Relaxed structures from a DFT study of a 4-layer stack of MoS2 in AbA CaC AbA BcB stacking; sites lettered from the bottom, anions in capitals

They can include metastable forms, forms that only their symmetry keeps from distorting, and reference structures, such as a clean host or a free molecule. Many lattices were held, and may come from another functional.

A free-standing sheet (4 Mo and 8 S atoms), relaxed in r2SCAN+rVV10:
12
Lattice="2.7463 -1.5856 0 2.7463 1.5856 0 0 0 37" pbc="T T F"
S 0 0 7.615
Mo 1.831 0 9.174
S 0 0 10.732
S 3.662 0 13.835
Mo 0 0 15.394
S 3.662 0 16.952
S 0 0 20.048
Mo 1.831 0 21.605
S 0 0 23.165
S 1.831 0 26.268
Mo 3.662 0 27.826
S 1.831 0 29.385

A free-standing sheet (4 Mo and 8 S atoms), relaxed in rev-vdW-DF2:
12
Lattice="2.7394 -1.5816 0 2.7394 1.5816 0 0 0 37" pbc="T T F"
S 0 0 7.685
Mo 1.826 0 9.256
S 0 0 10.828
S 3.653 0 13.847
Mo 0 0 15.419
S 3.653 0 16.991
S 0 0 20.009
Mo 1.826 0 21.58
S 0 0 23.153
S 1.826 0 26.172
Mo 3.653 0 27.743
S 1.826 0 29.315

A free-standing sheet (4 Mo and 8 S atoms), relaxed in optB86b-vdW:
12
Lattice="2.7376 -1.5805 0 2.7376 1.5805 0 0 0 37" pbc="T T F"
S 0 0 7.657
Mo 1.825 0 9.228
S 0 0 10.8
S 3.65 0 13.838
Mo 0 0 15.41
S 3.65 0 16.983
S 0 0 20.018
Mo 1.825 0 21.59
S 0 0 23.163
S 1.825 0 26.199
Mo 3.65 0 27.771
S 1.825 0 29.343

A free-standing sheet (4 Mo and 8 S atoms), relaxed in LDA:
12
Lattice="2.7023 -1.5602 0 2.7023 1.5602 0 0 0 37" pbc="T T F"
S 0 0 7.927
Mo 1.802 0 9.484
S 0 0 11.042
S 3.603 0 13.935
Mo 0 0 15.493
S 3.603 0 17.052
S 0 0 19.949
Mo 1.802 0 21.507
S 0 0 23.066
S 1.802 0 25.958
Mo 3.603 0 27.515
S 1.802 0 29.073
